Relaxed structures from a DFT study of these cases:
- MoO2Cl2 adsorbed on a full inhibitor layer of 2,2,6,6-tetramethyl-3,5-heptanedione (enol) (bound by Hthd + OH* → C11H19O2* + H2O; 1.4 per nm²) on amorphous SiO2 with 4.1 OH per nm²
- the reaction O-H* + MoO2Cl2 → O-MoO2Cl* + HCl at a full inhibitor layer of 2,2,6,6-tetramethyl-3,5-heptanedione (enol) (bound by Hthd + OH* → C11H19O2* + H2O; 1.4 per nm²) on amorphous SiO2 with 4.1 OH per nm²
- MoO2Cl2 adsorbed on a full inhibitor layer of 2,2,6,6-tetramethyl-3,5-heptanedione (enol) (bound by Hthd + OH* → C11H19O2* + H2O; 1.4 per nm²), less one molecule per cell, on amorphous SiO2 with 4.1 OH per nm²
- the reaction O-H* + MoO2Cl2 → O-MoO2Cl* + HCl at a full inhibitor layer of 2,2,6,6-tetramethyl-3,5-heptanedione (enol) (bound by Hthd + OH* → C11H19O2* + H2O; 1.4 per nm²), less one molecule per cell, on amorphous SiO2 with 4.1 OH per nm²

They can include metastable forms and reference structures, such as a clean host or a free molecule. Learned potentials proposed many of the starting structures, and made any amorphous part.

A slab (C11H30O61Si29), relaxed in r2SCAN+rVV10 with the first 34 atoms held:
131
Lattice="12.0481 0 0 -0.1842 12.0409 0 0 0 27.5" pbc="T T F"
H 6.495 8.504 6
H 1.397 2.37 6.221
H 5.891 4.253 6.189
H 11.44 11.547 6.235
O 0.269 11.591 6.618
O 0.771 2.226 6.933
O 8.161 3.645 7.092
H 10.633 4.226 7.212
Si 6.606 3.958 7.436
Si 6.571 8.685 7.449
Si 0.771 0.764 7.654
O 7.192 10.182 7.743
H 2.94 4.14 7.884
Si 9.444 3.98 8.027
O 5.941 2.668 8.148
O 7.549 7.546 8.092
O 5.076 8.57 8.086
O 2.237 0.405 8.21
O 6.488 5.182 8.481
O 9.145 0.083 8.704
O 11.695 0.874 8.784
O 9.067 5.368 8.81
O 3.884 10.753 8.875
O 9.703 2.679 8.951
Si 7.654 6.183 8.968
Si 7.948 10.878 9
Si 3.326 0.06 9.347
Si 10.2 1.178 9.301
Si 4.285 9.267 9.312
O 8.806 9.659 9.647
O 2.968 8.441 9.835
O 6.863 11.426 10.101
O 5.329 9.28 10.562
O 2.308 11.819 10.685
Si 2.996 4.291 9.335
O 3.015 5.888 9.464
O 4.476 1.157 9.66
Si 5.359 2.514 9.663
O 4.363 3.732 9.993
O 1.775 3.609 10.163
O 7.315 6.432 10.531
Si 2.852 7.02 10.573
O 6.536 2.624 10.788
O 10.31 1.057 10.897
Si 9.199 9.485 11.219
O 1.412 6.788 11.282
O 10.677 10.018 11.516
O 11.726 3.188 11.617
O 4.137 7.032 11.579
Si 1.287 3.301 11.684
O 8.999 7.971 11.718
Si 7.096 11.489 11.705
O 9.049 3.149 11.788
Si 4.966 8.402 11.913
Si 10.434 2.276 11.973
Si 7.6 2.451 12
Si 7.66 7.085 11.961
Si 2.013 0.294 12.133
O 7.9 0.866 12.114
O 8.178 10.374 12.106
O 2.004 1.926 12.213
O 0.331 11.826 12.351
O 6.41 7.995 12.503
O 1.679 4.573 12.651
Si 1.172 6.126 12.749
O 5.839 11.286 12.708
Si 11.431 10.617 12.815
O 3.978 9.252 12.867
O 7.941 6.021 13.136
O 11.709 6.171 13.339
O 0.276 9.363 13.333
O 2.754 11.621 13.271
O 10.627 1.685 13.426
O 7.069 2.839 13.488
O 1.961 7.182 13.721
O 10.418 11.243 13.922
Si 3.366 10.277 13.957
Si 1.168 8.473 14.352
Si 5.949 11.28 14.351
H 8.024 10.405 14.592
Si 10.303 0.658 14.699
Si 8.277 6.354 14.703
O 9.699 7.15 14.727
Si 7.349 1.94 14.826
O 6.26 0.75 14.885
H 2.636 1.591 14.858
Si 11.208 6.595 14.85
O 2.292 9.499 14.9
O 7.11 10.273 14.873
O 4.561 10.72 14.942
O 8.805 1.302 14.979
H 1.412 2.87 14.981
H 6.969 8.144 15.137
O 7.122 7.23 15.412
O 0.126 7.805 15.404
O 11.629 1.346 15.549
C 2.175 2.318 15.527
O 8.56 5.006 15.544
H 2.946 3.027 15.838
H 7.877 4.362 15.809
O 11.309 5.35 15.876
H 10.459 4.891 15.971
O 7.066 2.908 16.124
O 9.767 11.65 16.197
C 0.395 0.789 16.404
H 6.145 2.986 16.385
H 9.444 8.728 16.562
C 1.592 1.639 16.77
H 2.829 12.025 16.861
C 10.633 11.164 16.996
C -0.091 11.634 17.021
H 8.193 9.867 17.066
H 0.326 3.364 17.215
C 9.046 9.287 17.41
C 2.678 0.825 17.471
H 3.541 1.469 17.651
C 1.048 2.725 17.724
H 0.622 11.19 17.692
H 11.77 8.772 17.834
C 10.119 10.182 18.031
H 1.878 3.351 18.058
H 8.697 8.568 18.153
H 2.349 0.447 18.441
H 0.579 2.278 18.603
C 11.238 9.317 18.615
H 8.683 11.66 18.743
C 9.489 11.044 19.143
H -0.092 9.902 19.193
H 10.797 8.585 19.293
H 10.23 11.695 19.611
H 9.074 10.387 19.911

A slab (C11Cl2H30MoO63Si29), relaxed in r2SCAN+rVV10 with the first 34 atoms held:
136
Lattice="12.0481 0 0 -0.1842 12.0409 0 0 0 27.5" pbc="T T F"
H 6.495 8.504 6
H 1.397 2.37 6.221
H 5.891 4.253 6.189
H 11.44 11.547 6.235
O 0.269 11.591 6.618
O 0.771 2.226 6.933
O 8.161 3.645 7.092
H 10.633 4.226 7.212
Si 6.606 3.958 7.436
Si 6.571 8.685 7.449
Si 0.771 0.764 7.654
O 7.192 10.182 7.743
H 2.94 4.14 7.884
Si 9.444 3.98 8.027
O 5.941 2.668 8.148
O 7.549 7.546 8.092
O 5.076 8.57 8.086
O 2.237 0.405 8.21
O 6.488 5.182 8.481
O 9.145 0.083 8.704
O 11.695 0.874 8.784
O 9.067 5.368 8.81
O 3.884 10.753 8.875
O 9.703 2.679 8.951
Si 7.654 6.183 8.968
Si 7.948 10.878 9
Si 3.326 0.06 9.347
Si 10.2 1.178 9.301
Si 4.285 9.267 9.312
O 8.806 9.659 9.647
O 2.968 8.441 9.835
O 6.863 11.426 10.101
O 5.329 9.28 10.562
O 2.308 11.819 10.685
Si 2.972 4.287 9.337
O 2.969 5.884 9.466
O 4.479 1.161 9.666
Si 5.354 2.526 9.671
O 4.349 3.739 9.985
O 1.759 3.589 10.168
O 7.326 6.455 10.527
Si 2.843 7.019 10.579
O 6.51 2.675 10.83
O 10.28 1.038 10.899
Si 9.252 9.516 11.2
O 1.412 6.792 11.312
O 10.751 10.008 11.446
O 4.152 7.015 11.554
O 11.724 3.137 11.65
Si 1.286 3.279 11.696
O 9.026 8.01 11.716
Si 7.105 11.463 11.71
O 9.043 3.128 11.819
Si 7.675 7.146 11.932
Si 4.955 8.395 11.903
Si 10.423 2.234 11.995
Si 7.579 2.463 12.037
Si 2.045 0.289 12.146
O 7.799 0.875 12.144
O 8.271 10.436 12.085
O 2.03 1.92 12.223
O 0.363 11.82 12.363
O 6.413 8.019 12.491
O 1.665 4.557 12.653
O 5.884 11.135 12.725
Si 1.165 6.107 12.77
O 3.927 9.217 12.837
Si 11.492 10.571 12.771
O 8.001 6.094 13.108
O 0.337 9.31 13.255
O 2.795 11.616 13.276
O 10.588 1.616 13.439
O 11.696 6.144 13.371
O 7.137 2.851 13.583
O 1.954 7.141 13.757
O 10.47 11.136 13.891
Si 3.365 10.246 13.951
Si 1.173 8.453 14.348
Si 5.969 11.202 14.366
Si 10.311 0.519 14.667
H 7.505 4.359 14.705
Si 8.232 6.406 14.684
O 6.2 0.701 14.825
H 2.137 1.853 14.832
O 8.761 1.042 14.915
Si 7.359 1.81 14.852
Si 11.3 6.508 14.932
O 2.277 9.497 14.898
O 7.183 10.288 14.942
O 4.59 10.606 14.931
O 9.73 6.885 14.989
H 7.207 8.418 15.128
O 7.179 7.459 15.311
H 7.985 10.688 15.313
H 1.111 3.178 15.398
O 7.946 4.937 15.357
Cl 4.562 5.787 15.449
O 0.094 7.838 15.392
O 11.631 1.178 15.517
H 5.563 6.622 15.508
C 1.893 2.479 15.691
O 11.692 5.32 15.937
H 2.783 3.054 15.951
O 7.16 2.671 16.215
H 11.066 4.614 16.164
O 9.723 11.445 16.163
H 2.655 12.016 16.47
C 0.233 0.824 16.595
H 8.868 8.947 16.82
C 1.481 1.632 16.894
O 9.892 3.47 16.909
C 10.429 11.208 17.199
C 2.635 0.69 17.269
H 3.537 1.283 17.427
Mo 8.269 3.661 17.369
C 11.648 11.865 17.424
H 7.834 10.214 17.511
H 11.281 8.645 17.696
C 8.648 9.52 17.722
H 0.332 3.227 17.849
C 1.158 2.555 18.086
H 2.438 0.131 18.184
Cl 7.94 5.761 18.209
C 9.889 10.239 18.234
H 2.038 3.161 18.31
H 0.167 11.628 18.309
H 8.3 8.818 18.481
C 10.964 9.197 18.582
O 8.122 2.767 18.783
H 0.896 1.981 18.976
H 11.846 9.645 19.04
H 10.544 8.486 19.297
H 8.783 11.828 19.251
C 9.528 11.064 19.484
H 10.402 11.558 19.909
H 9.11 10.396 20.239

A slab (C11ClH29MoO63Si29), relaxed in r2SCAN+rVV10 with the first 34 atoms held:
134
Lattice="12.0481 0 0 -0.1842 12.0409 0 0 0 27.5" pbc="T T F"
H 6.495 8.504 6
H 1.397 2.37 6.221
H 5.891 4.253 6.189
H 11.44 11.547 6.235
O 0.269 11.591 6.618
O 0.771 2.226 6.933
O 8.161 3.645 7.092
H 10.633 4.226 7.212
Si 6.606 3.958 7.436
Si 6.571 8.685 7.449
Si 0.771 0.764 7.654
O 7.192 10.182 7.743
H 2.94 4.14 7.884
Si 9.444 3.98 8.027
O 5.941 2.668 8.148
O 7.549 7.546 8.092
O 5.076 8.57 8.086
O 2.237 0.405 8.21
O 6.488 5.182 8.481
O 9.145 0.083 8.704
O 11.695 0.874 8.784
O 9.067 5.368 8.81
O 3.884 10.753 8.875
O 9.703 2.679 8.951
Si 7.654 6.183 8.968
Si 7.948 10.878 9
Si 3.326 0.06 9.347
Si 10.2 1.178 9.301
Si 4.285 9.267 9.312
O 8.806 9.659 9.647
O 2.968 8.441 9.835
O 6.863 11.426 10.101
O 5.329 9.28 10.562
O 2.308 11.819 10.685
Si 2.972 4.286 9.338
O 2.968 5.882 9.471
O 4.479 1.161 9.666
Si 5.355 2.526 9.671
O 4.349 3.739 9.987
O 1.759 3.586 10.169
O 7.327 6.452 10.528
Si 2.845 7.02 10.581
O 6.51 2.674 10.831
O 10.279 1.035 10.898
Si 9.249 9.51 11.201
O 1.416 6.798 11.318
O 10.751 9.999 11.442
O 4.154 7.016 11.558
O 11.723 3.133 11.653
Si 1.285 3.276 11.697
O 9.026 8.004 11.717
Si 7.104 11.46 11.71
O 9.045 3.123 11.822
Si 7.675 7.14 11.937
Si 4.959 8.398 11.904
Si 10.423 2.228 11.998
Si 7.581 2.46 12.037
Si 2.041 0.287 12.145
O 7.799 0.873 12.145
O 8.27 10.433 12.085
O 2.029 1.918 12.227
O 0.358 11.818 12.355
O 6.415 8.022 12.487
O 1.662 4.555 12.653
O 5.88 11.138 12.724
Si 1.161 6.106 12.77
O 3.928 9.216 12.838
Si 11.495 10.563 12.763
O 7.991 6.087 13.114
O 0.352 9.306 13.239
O 2.785 11.612 13.277
O 10.591 1.606 13.44
O 11.689 6.154 13.357
O 7.14 2.85 13.583
O 1.957 7.126 13.772
O 10.476 11.121 13.889
Si 3.362 10.245 13.951
Si 1.171 8.449 14.345
Si 5.963 11.208 14.365
Si 10.307 0.502 14.663
H 7.545 4.343 14.681
Si 8.201 6.415 14.697
O 6.189 0.709 14.821
O 8.757 1.028 14.907
H 2.166 1.786 14.856
Si 7.36 1.805 14.851
Si 11.287 6.509 14.92
O 2.277 9.488 14.898
O 7.178 10.303 14.942
O 4.582 10.615 14.931
O 9.718 6.866 14.987
H 7.188 8.411 15.134
O 7.161 7.458 15.318
H 7.977 10.7 15.322
H 1.125 3.111 15.395
O 7.925 4.933 15.36
O 0.078 7.845 15.379
O 11.621 1.15 15.526
C 1.903 2.416 15.707
O 11.71 5.322 15.916
H 2.787 2.996 15.979
H 11.097 4.602 16.131
O 7.173 2.664 16.216
O 9.702 11.423 16.156
H 2.655 11.957 16.518
C 0.226 0.772 16.594
O 9.928 3.439 16.842
H 8.796 8.93 16.823
C 1.473 1.575 16.908
C 10.41 11.165 17.185
C 2.621 0.637 17.307
Mo 8.319 3.656 17.339
C 11.643 11.799 17.405
H 3.521 1.232 17.474
H 7.798 10.224 17.512
H 11.212 8.58 17.684
C 8.597 9.514 17.722
H 0.305 3.175 17.832
C 1.126 2.504 18.089
H 2.411 0.088 18.225
Cl 8.058 5.758 18.195
C 9.858 10.207 18.223
H 2.001 3.11 18.331
H 0.165 11.545 18.283
H 8.238 8.825 18.488
C 10.912 9.143 18.569
O 8.187 2.766 18.758
H 0.844 1.933 18.975
H 11.805 9.574 19.021
H 8.797 11.826 19.243
H 10.48 8.444 19.288
C 9.524 11.044 19.473
H 10.412 11.518 19.892
H 9.094 10.388 20.233

A slab (C11Cl2H30MoO63Si29), relaxed in r2SCAN+rVV10 with the first 34 atoms held:
136
Lattice="12.0481 0 0 -0.1842 12.0409 0 0 0 27.5" pbc="T T F"
H 6.495 8.504 6
H 1.397 2.37 6.221
H 5.891 4.253 6.189
H 11.44 11.547 6.235
O 0.269 11.591 6.618
O 0.771 2.226 6.933
O 8.161 3.645 7.092
H 10.633 4.226 7.212
Si 6.606 3.958 7.436
Si 6.571 8.685 7.449
Si 0.771 0.764 7.654
O 7.192 10.182 7.743
H 2.94 4.14 7.884
Si 9.444 3.98 8.027
O 5.941 2.668 8.148
O 7.549 7.546 8.092
O 5.076 8.57 8.086
O 2.237 0.405 8.21
O 6.488 5.182 8.481
O 9.145 0.083 8.704
O 11.695 0.874 8.784
O 9.067 5.368 8.81
O 3.884 10.753 8.875
O 9.703 2.679 8.951
Si 7.654 6.183 8.968
Si 7.948 10.878 9
Si 3.326 0.06 9.347
Si 10.2 1.178 9.301
Si 4.285 9.267 9.312
O 8.806 9.659 9.647
O 2.968 8.441 9.835
O 6.863 11.426 10.101
O 5.329 9.28 10.562
O 2.308 11.819 10.685
Si 3.006 4.3 9.326
O 3.01 5.895 9.452
O 4.47 1.166 9.663
Si 5.355 2.522 9.662
O 4.374 3.751 9.985
O 1.8 3.593 10.148
O 7.342 6.407 10.547
Si 2.845 7.019 10.57
O 6.525 2.658 10.791
O 10.348 1.09 10.902
Si 9.179 9.488 11.229
O 1.4 6.783 11.266
O 10.654 10.025 11.547
O 11.737 3.26 11.551
O 4.128 7.029 11.576
O 9.055 3.199 11.737
Si 1.304 3.309 11.667
O 8.995 7.973 11.733
Si 7.092 11.506 11.705
Si 10.452 2.364 11.903
Si 4.957 8.398 11.908
O 7.955 0.886 11.993
Si 7.621 2.459 11.963
Si 7.657 7.084 11.978
Si 2.004 0.284 12.134
O 8.158 10.377 12.112
O 1.968 1.917 12.209
O 0.317 11.81 12.345
O 6.403 7.999 12.48
O 1.684 4.57 12.637
Si 1.152 6.113 12.731
O 5.842 11.379 12.729
Si 11.461 10.577 12.829
O 3.982 9.263 12.856
O 7.922 6.083 13.219
O 11.679 6.175 13.294
O 0.286 9.323 13.333
O 2.721 11.596 13.271
O 10.681 1.83 13.404
O 7.175 2.787 13.489
O 1.956 7.141 13.71
Si 3.347 10.259 13.959
O 10.5 11.228 13.996
Si 1.162 8.414 14.365
Si 5.893 11.359 14.381
Si 10.291 0.698 14.472
O 8.694 0.78 14.678
H 1.317 1.362 14.793
Si 7.436 1.823 14.784
Si 8.145 6.558 14.773
O 6.18 0.829 14.93
Si 11.223 6.491 14.851
O 9.699 7 14.898
O 2.293 9.442 14.888
O 7.093 10.39 14.902
O 4.529 10.733 14.937
H 7.977 10.772 14.851
H 7.179 8.642 15.079
O 7.167 7.697 15.314
O 0.105 7.744 15.39
H 0.915 2.886 15.593
C 1.489 1.963 15.687
H 2.551 2.213 15.718
O 11.491 5.145 15.678
O 7.834 5.272 15.736
O 11.028 1.114 15.842
H 7.759 3.767 15.819
O 7.673 2.79 16.048
H 1.505 11.266 16.199
H 10.901 4.802 16.368
H 7.53 5.456 16.639
H 3.011 0.142 16.935
C 11.697 0.82 16.953
C 1.122 1.191 16.954
C 1.765 11.938 17.016
H 8.951 9.623 17.152
H 7.445 10.469 17.574
O 8.825 0.75 17.77
Cl 10.071 3.502 17.899
C 11.1 0.189 18.001
C 8.299 9.927 17.977
H 1.611 11.402 17.954
Cl 5.893 1.45 18.14
C 1.439 2.056 18.185
H 2.509 2.27 18.198
H 0.891 2.998 18.153
C 9.518 12.012 18.222
O 7.207 4.232 18.333
Mo 7.867 2.671 18.398
H 7.94 9.02 18.467
H 10.908 9.64 18.806
H 11.583 11.861 18.766
C 9.06 10.789 19.007
H 1.185 1.545 19.114
C 10.215 9.971 19.582
H 7.236 11.736 19.733
O 8.162 2.4 20.025
H 9.809 9.08 20.064
C 8.1 11.204 20.128
H 10.772 10.526 20.34
H 7.749 10.307 20.641
H 8.595 11.847 20.857
